Relaxed structures: Cu2Ti3CrS8

In Cu2Ti3CrS8, one S atom in 16 (next to 1 Cu and 3 Ti) was replaced by N, Sb or Te. All runs used one cell of 28 atoms, in which the atoms and the lattice relaxed.

Cu2Ti3CrS8 (R-3m), spin-polarized, not the ground state, relaxed in r2SCAN+rVV10:
{"group": "R-3m", "cell": {"a": 6.98, "c": 17.356}, "sites": [["Cr", "3a", 0, 0, 0], ["Cu", "6c", 0, 0, 0.3742], ["S", "6c", 0, 0, 0.2457], ["S", "18h", 0.0154, 0.5077, 0.7508], ["Ti", "9d", 0, 0.5, 0.5]]}

Cu2Ti3CrS8 (R-3m), spin-polarized, not the ground state, relaxed in HSE06:
{"group": "R-3m", "cell": {"a": 7.013, "c": 17.484}, "sites": [["Cr", "3a", 0, 0, 0], ["Cu", "6c", 0, 0, 0.3742], ["S", "6c", 0, 0, 0.2443], ["S", "18h", 0.0191, 0.5095, 0.7516], ["Ti", "9d", 0, 0.5, 0.5]]}

N substituting for S (next to 1 Cu and 3 Ti) in Cu2Ti3CrS8 (R-3m), 1 in 16, spin-polarized, not the ground state, relaxed in r2SCAN:
28
Lattice="-6.9587 0 0 -3.4794 -6.0264 0 0 4.0176 11.4192" pbc="T T T"
Cr -6.959 0 0.022
Cu -3.479 -2.009 0.714
S -3.479 -4.094 1.49
S -5.285 -0.966 1.49
S -1.674 -0.966 1.49
S -6.959 -4.018 1.653
Ti -6.959 -1.814 3.013
Ti -5.388 0.907 3.013
Ti -1.571 0.907 3.013
N -6.959 0 3.846
S -8.61 -3.065 4.314
S -5.308 -3.065 4.314
S -3.479 0.103 4.314
Cu -3.479 -2.009 4.993
Cr -3.479 2.009 5.776
Cu -6.959 0 5.867
S -6.959 -2.026 7.111
S -5.204 1.013 7.111
S -1.754 1.013 7.111
S -3.479 -2.009 7.197
Ti -8.695 -3.015 8.529
Ti -5.222 -3.015 8.529
Ti -3.479 0.004 8.529
S -3.479 2.009 9.896
S -8.778 -1.051 9.993
S -5.139 -1.051 9.993
S -6.959 2.101 9.993
Cu -6.959 0 10.845

N substituting for S (next to 1 Cu and 3 Ti) in Cu2Ti3CrS8 (R-3m), 1 in 16, spin-polarized, not the ground state, relaxed in PBEsol:
28
Lattice="-6.883 0 0 -3.4415 -5.9609 0 0 3.9739 11.2141" pbc="T T T"
Cr -6.883 0 0.059
Cu -3.442 -1.987 0.688
S -3.442 -4.036 1.454
S -5.216 -0.963 1.454
S -1.667 -0.963 1.454
S -6.883 -3.974 1.615
Ti -6.883 -1.796 2.958
Ti -5.328 0.898 2.958
Ti -1.555 0.898 2.958
N -6.883 0 3.787
S -8.494 -3.044 4.273
S -5.272 -3.044 4.273
S -3.442 0.126 4.273
Cu -3.442 -1.987 4.86
Cu -6.883 0 5.748
Cr -3.442 1.987 5.752
S -6.883 -1.97 6.971
S -3.442 -1.987 7.038
S -5.177 0.985 6.971
S -1.706 0.985 6.971
Ti -8.591 -2.988 8.349
Ti -5.175 -2.988 8.349
Ti -3.442 0.014 8.349
S -3.442 1.987 9.71
S -8.695 -1.046 9.831
S -5.071 -1.046 9.831
S -6.883 2.092 9.831
Cu -6.883 0 10.625

N substituting for S (next to 1 Cu and 3 Ti) in Cu2Ti3CrS8 (R-3m), 1 in 16, spin-polarized, not the ground state, relaxed in r2SCAN+rVV10:
28
Lattice="-6.9341 0 0 -3.4671 -6.0051 0 0 4.0034 11.3774" pbc="T T T"
Cr -6.934 0 0.023
Cu -3.467 -2.002 0.708
S -3.467 -4.076 1.483
S -5.263 -0.965 1.483
S -1.671 -0.965 1.483
S -6.934 -4.003 1.645
Ti -6.934 -1.811 3.002
Ti -5.366 0.905 3.002
Ti -1.568 0.905 3.002
N -6.934 0 3.835
S -8.58 -3.053 4.303
S -5.289 -3.053 4.303
S -3.467 0.102 4.303
Cu -3.467 -2.002 4.972
Cu -6.934 0 5.84
Cr -3.467 2.002 5.763
S -6.934 -2.01 7.084
S -5.194 1.005 7.084
S -1.741 1.005 7.084
S -3.467 -2.002 7.166
Ti -8.664 -3.005 8.496
Ti -5.204 -3.005 8.496
Ti -3.467 0.004 8.496
S -3.467 2.002 9.862
S -8.745 -1.045 9.959
S -5.123 -1.045 9.959
S -6.934 2.091 9.959
Cu -6.934 0 10.804

N substituting for S (next to 1 Cu and 3 Ti) in Cu2Ti3CrS8 (R-3m), 1 in 16, spin-polarized, not the ground state, relaxed in HSE06:
28
Lattice="-6.9554 0 0 -3.4777 -6.0235 0 0 4.0157 11.4916" pbc="T T T"
Cr -6.955 0 0.017
Cu -3.478 -2.008 0.708
S -3.478 -4.106 1.512
S -5.295 -0.959 1.512
S -1.661 -0.959 1.512
S -6.955 -4.016 1.69
Ti -6.955 -1.811 3.026
Ti -5.387 0.906 3.026
Ti -1.569 0.906 3.026
N -6.955 0 3.824
S -8.591 -3.071 4.329
S -5.32 -3.071 4.329
S -3.478 0.119 4.329
Cu -3.478 -2.008 5.029
Cr -3.478 2.008 5.808
Cu -6.955 0 5.894
S -6.955 -2.043 7.177
S -5.186 1.022 7.177
S -1.769 1.022 7.177
S -3.478 -2.008 7.261
Ti -8.693 -3.013 8.588
Ti -5.218 -3.013 8.588
Ti -3.478 0.002 8.588
S -3.478 2.008 9.94
S -8.789 -1.059 10.046
S -5.121 -1.059 10.046
S -6.955 2.118 10.046
Cu -6.955 0 10.932

Sb substituting for S (next to 1 Cu and 3 Ti) in Cu2Ti3CrS8 (R-3m), 1 in 16, spin-polarized, not the ground state, relaxed in r2SCAN:
28
Lattice="-7.0343 0 0 -3.5172 -6.0919 0 0 4.0613 11.7872" pbc="T T T"
Cu -3.517 -2.031 0.702
S -3.517 -4.163 1.453
S -7.034 -4.061 1.461
S -5.364 -0.965 1.453
S -1.671 -0.965 1.453
Ti -8.74 -5.046 2.831
Ti -5.329 -5.046 2.831
Ti -7.034 -2.092 2.831
S -8.706 -3.096 4.361
S -5.362 -3.096 4.361
S -3.517 0.1 4.361
Sb -7.034 0 4.558
Cu -3.517 -2.031 5.177
Cr -7.034 -4.061 5.844
Cu -7.034 0 7.008
S -7.034 -2.185 7.424
S -5.142 1.092 7.424
S -1.892 1.092 7.424
S -3.517 -2.031 7.465
Ti -3.517 0 8.865
Ti -5.276 3.046 8.865
Ti -1.758 3.046 8.865
S -3.517 2.031 10.246
S -8.881 -1.066 10.292
S -5.188 -1.066 10.292
S -7.034 2.132 10.292
Cu -7.034 0 11.002
Cr -3.517 -2.031 11.772

Sb substituting for S (next to 1 Cu and 3 Ti) in Cu2Ti3CrS8 (R-3m), 1 in 16, spin-polarized, not the ground state, relaxed in PBEsol:
28
Lattice="-6.9382 0 0 -3.4691 -6.0086 0 0 4.0058 11.6425" pbc="T T T"
Cu -3.469 -2.003 0.697
S -3.469 -4.109 1.418
S -6.938 -4.006 1.429
S -5.293 -0.95 1.418
S -1.645 -0.95 1.418
Ti -8.609 -4.97 2.795
Ti -5.268 -4.97 2.795
Ti -6.938 -2.077 2.795
S -8.6 -3.046 4.32
S -5.276 -3.046 4.32
S -3.469 0.084 4.32
Sb -6.938 0 4.524
Cu -3.469 -2.003 5.131
Cr -6.938 -4.006 5.746
Cu -6.938 0 6.955
S -6.938 -2.169 7.304
S -5.06 1.084 7.304
S -1.878 1.084 7.304
S -3.469 -2.003 7.369
Ti -3.469 -0.006 8.763
Ti -5.209 3.007 8.763
Ti -1.729 3.007 8.763
S -3.469 2.003 10.133
S -8.753 -1.048 10.182
S -5.123 -1.048 10.182
S -6.938 2.096 10.182
Cu -6.938 0 10.868
Cr -3.469 -2.003 11.618

Sb substituting for S (next to 1 Cu and 3 Ti) in Cu2Ti3CrS8 (R-3m), 1 in 16, spin-polarized, not the ground state, relaxed in r2SCAN+rVV10:
28
Lattice="-7.0075 0 0 -3.5038 -6.0687 0 0 4.0458 11.7459" pbc="T T T"
Cu -3.504 -2.023 0.701
S -3.504 -4.144 1.445
S -5.341 -0.962 1.445
S -1.667 -0.962 1.445
S -7.008 -4.046 1.452
Ti -8.707 -5.027 2.822
Ti -5.308 -5.027 2.822
Ti -7.008 -2.084 2.822
S -8.679 -3.081 4.347
S -5.336 -3.081 4.347
S -3.504 0.093 4.347
Sb -7.008 0 4.55
Cu -3.504 -2.023 5.163
Cr -7.008 -4.046 5.819
Cu -7.008 0 6.99
S -7.008 -2.176 7.393
S -3.504 -2.023 7.435
S -5.123 1.088 7.393
S -1.885 1.088 7.393
Ti -3.504 -0.001 8.835
Ti -5.256 3.035 8.835
Ti -1.751 3.035 8.835
S -3.504 2.023 10.216
S -8.842 -1.059 10.257
S -5.173 -1.059 10.257
S -7.008 2.119 10.257
Cu -7.008 0 10.966
Cr -3.504 -2.023 11.729

Sb substituting for S (next to 1 Cu and 3 Ti) in Cu2Ti3CrS8 (R-3m), 1 in 16, spin-polarized, not the ground state, relaxed in HSE06:
28
Lattice="-7.0497 0 0 -3.5249 -6.1052 0 0 4.0702 11.8133" pbc="T T T"
Cu -3.525 -2.035 0.712
S -3.525 -4.195 1.471
S -7.05 -4.07 1.493
S -5.395 -0.955 1.471
S -1.654 -0.955 1.471
Ti -8.766 -5.061 2.846
Ti -5.334 -5.061 2.846
Ti -7.05 -2.089 2.846
S -8.71 -3.112 4.35
S -5.389 -3.112 4.35
S -3.525 0.118 4.35
Sb -7.05 0 4.562
Cu -3.525 -2.035 5.185
Cr -7.05 -4.07 5.849
Cu -7.05 0 7.033
S -7.05 -2.209 7.445
S -5.136 1.105 7.445
S -1.913 1.105 7.445
S -3.525 -2.035 7.505
Ti -3.525 0.003 8.88
Ti -5.285 3.051 8.88
Ti -1.765 3.051 8.88
S -8.917 -1.078 10.302
S -5.183 -1.078 10.302
S -3.525 2.035 10.251
S -7.05 2.156 10.302
Cu -7.05 0 11.024
Cr -3.525 -2.035 11.798

Te substituting for S (next to 1 Cu and 3 Ti) in Cu2Ti3CrS8 (R-3m), 1 in 16, spin-polarized, not the ground state, relaxed in r2SCAN:
28
Lattice="-7.0554 0 0 -3.5277 -6.1102 0 0 4.0735 11.7512" pbc="T T T"
Cu -3.528 -2.037 0.71
S -7.055 -4.073 1.439
S -3.528 -4.176 1.457
S -5.381 -0.967 1.457
S -1.675 -0.967 1.457
Ti -8.751 -5.053 2.839
Ti -5.36 -5.053 2.839
Ti -7.055 -2.115 2.839
S -8.729 -3.107 4.338
S -5.382 -3.107 4.338
S -3.528 0.104 4.338
Te -7.055 0 4.516
Cu -3.528 -2.037 5.144
Cr -7.055 -4.073 5.833
Cu -7.055 0 7
S -7.055 -2.189 7.4
S -3.528 -2.037 7.434
S -5.16 1.095 7.4
S -1.896 1.095 7.4
Ti -3.528 -0.005 8.842
Ti -5.296 3.057 8.842
Ti -1.76 3.057 8.842
S -3.528 2.037 10.214
S -8.91 -1.071 10.261
S -5.201 -1.071 10.261
S -7.055 2.141 10.261
Cu -7.055 0 10.949
Cr -3.528 -2.037 11.742

Te substituting for S (next to 1 Cu and 3 Ti) in Cu2Ti3CrS8 (R-3m), 1 in 16, spin-polarized, not the ground state, relaxed in PBEsol:
28
Lattice="-6.9583 0 0 -3.4791 -6.0261 0 0 4.0174 11.6032" pbc="T T T"
Cu -3.479 -2.009 0.707
S -3.479 -4.121 1.419
S -6.958 -4.017 1.413
S -5.309 -0.952 1.419
S -1.649 -0.952 1.419
Ti -8.625 -4.98 2.805
Ti -5.292 -4.98 2.805
Ti -6.958 -2.093 2.805
S -8.623 -3.056 4.298
S -5.294 -3.056 4.298
S -3.479 0.087 4.298
Te -6.958 0 4.475
Cu -3.479 -2.009 5.096
Cr -6.958 -4.017 5.726
Cu -6.958 0 6.931
S -6.958 -2.172 7.28
S -3.479 -2.009 7.338
S -5.077 1.086 7.28
S -1.881 1.086 7.28
Ti -3.479 -0.008 8.738
Ti -5.226 3.017 8.738
Ti -1.732 3.017 8.738
S -8.781 -1.052 10.148
S -5.136 -1.052 10.148
S -3.479 2.009 10.098
S -6.958 2.104 10.148
Cu -6.958 0 10.816
Cr -3.479 -2.009 11.582

Te substituting for S (next to 1 Cu and 3 Ti) in Cu2Ti3CrS8 (R-3m), 1 in 16, spin-polarized, not the ground state, relaxed in r2SCAN+rVV10:
28
Lattice="-7.0281 0 0 -3.5141 -6.0865 0 0 4.0577 11.7082" pbc="T T T"
Cu -3.514 -2.029 0.707
S -7.028 -4.058 1.43
S -3.514 -4.156 1.451
S -5.356 -0.965 1.451
S -1.672 -0.965 1.451
Ti -8.717 -5.033 2.83
Ti -5.339 -5.033 2.83
Ti -7.028 -2.107 2.83
S -8.701 -3.092 4.323
S -5.355 -3.092 4.323
S -3.514 0.097 4.323
Te -7.028 0 4.506
Cu -3.514 -2.029 5.129
Cr -7.028 -4.058 5.802
Cu -7.028 0 6.981
S -7.028 -2.181 7.368
S -3.514 -2.029 7.401
S -5.14 1.09 7.368
S -1.888 1.09 7.368
Ti -3.514 -0.004 8.809
Ti -5.274 3.045 8.809
Ti -1.754 3.045 8.809
S -8.873 -1.065 10.226
S -5.183 -1.065 10.226
S -3.514 2.029 10.181
S -7.028 2.131 10.226
Cu -7.028 0 10.907
Cr -3.514 -2.029 11.705

Te substituting for S (next to 1 Cu and 3 Ti) in Cu2Ti3CrS8 (R-3m), 1 in 16, spin-polarized, not the ground state, relaxed in HSE06 (doubtful):
28
Lattice="-7.0618 0 0 -3.5309 -6.1157 0 0 4.0771 11.8006" pbc="T T T"
Cu -3.531 -2.039 0.71
S -3.531 -4.2 1.477
S -7.062 -4.077 1.467
S -5.403 -0.958 1.477
S -1.659 -0.958 1.477
Ti -8.76 -5.058 2.856
Ti -5.363 -5.058 2.856
Ti -7.062 -2.116 2.856
S -8.722 -3.119 4.342
S -5.402 -3.119 4.342
S -3.531 0.122 4.342
Te -7.062 0 4.531
Cu -3.531 -2.039 5.171
Cr -7.062 -4.077 5.851
Cu -7.062 0 7.037
S -7.062 -2.212 7.434
S -5.146 1.106 7.434
S -1.916 1.106 7.434
S -3.531 -2.039 7.489
Ti -3.531 -0.003 8.875
Ti -5.299 3.059 8.875
Ti -1.763 3.059 8.875
S -3.531 2.039 10.234
S -8.935 -1.081 10.291
S -5.189 -1.081 10.291
S -7.062 2.163 10.291
Cu -7.062 0 10.994
Cr -3.531 -2.039 11.797
